Relaxed crystal structures

CsNa2Sb (Fm-3m), relaxed in HSEsol:
{"group": "Fm-3m", "cell": {"a": 7.975}, "sites": [["Sb", "4a", 0, 0, 0], ["Cs", "4b", 0.5, 0.5, 0.5], ["Na", "8c", 0.25, 0.25, 0.25]]}

K2NaSb (F-43m), relaxed in HSEsol:
{"group": "F-43m", "cell": {"a": 8.017}, "sites": [["Sb", "4a", 0, 0, 0], ["K", "4b", 0.5, 0.5, 0.5], ["Na", "4c", 0.25, 0.25, 0.25], ["K", "4d", 0.75, 0.75, 0.75]]}

CsKNaSb (F-43m), relaxed in HSEsol:
{"group": "F-43m", "cell": {"a": 8.244}, "sites": [["Sb", "4a", 0, 0, 0], ["Cs", "4b", 0.5, 0.5, 0.5], ["Na", "4c", 0.25, 0.25, 0.25], ["K", "4d", 0.75, 0.75, 0.75]]}

NaCdSb (P63/mmc), relaxed in HSEsol:
{"group": "P6_3/mmc", "cell": {"a": 4.749, "c": 8.507}, "sites": [["Na", "2a", 0, 0, 0], ["Cd", "2d", "1/3", "2/3", 0.75], ["Sb", "2c", "1/3", "2/3", 0.25]]}

K2NaSb (P63/mmc), relaxed in HSEsol:
{"group": "P6_3/mmc", "cell": {"a": 5.57, "c": 10.877}, "sites": [["Na", "2b", 0, 0, 0.25], ["Sb", "2c", "1/3", "2/3", 0.25], ["K", "4f", "1/3", "2/3", 0.586]]}

RbKNaSb (F-43m), relaxed in HSEsol:
{"group": "F-43m", "cell": {"a": 8.114}, "sites": [["Sb", "4a", 0, 0, 0], ["Rb", "4b", 0.5, 0.5, 0.5], ["Na", "4c", 0.25, 0.25, 0.25], ["K", "4d", 0.75, 0.75, 0.75]]}

RbKNaSb (P-3m1), relaxed in HSEsol:
{"group": "P-3m1", "cell": {"a": 5.616, "c": 11.219}, "sites": [["Na", "2c", 0, 0, 0.2359], ["Sb", "2d", "1/3", "2/3", 0.2415], ["Rb", "2d", "1/3", "2/3", 0.5893], ["K", "2d", "1/3", "2/3", 0.9164]]}

RbKNaSb (P63mc), relaxed in HSEsol:
{"group": "P6_3mc", "cell": {"a": 5.617, "c": 11.231}, "sites": [["Na", "2a", 0, 0, 0.26], ["Sb", "2b", "1/3", "2/3", 0.2569], ["Rb", "2b", "1/3", "2/3", 0.591], ["K", "2b", "1/3", "2/3", 0.9172]]}
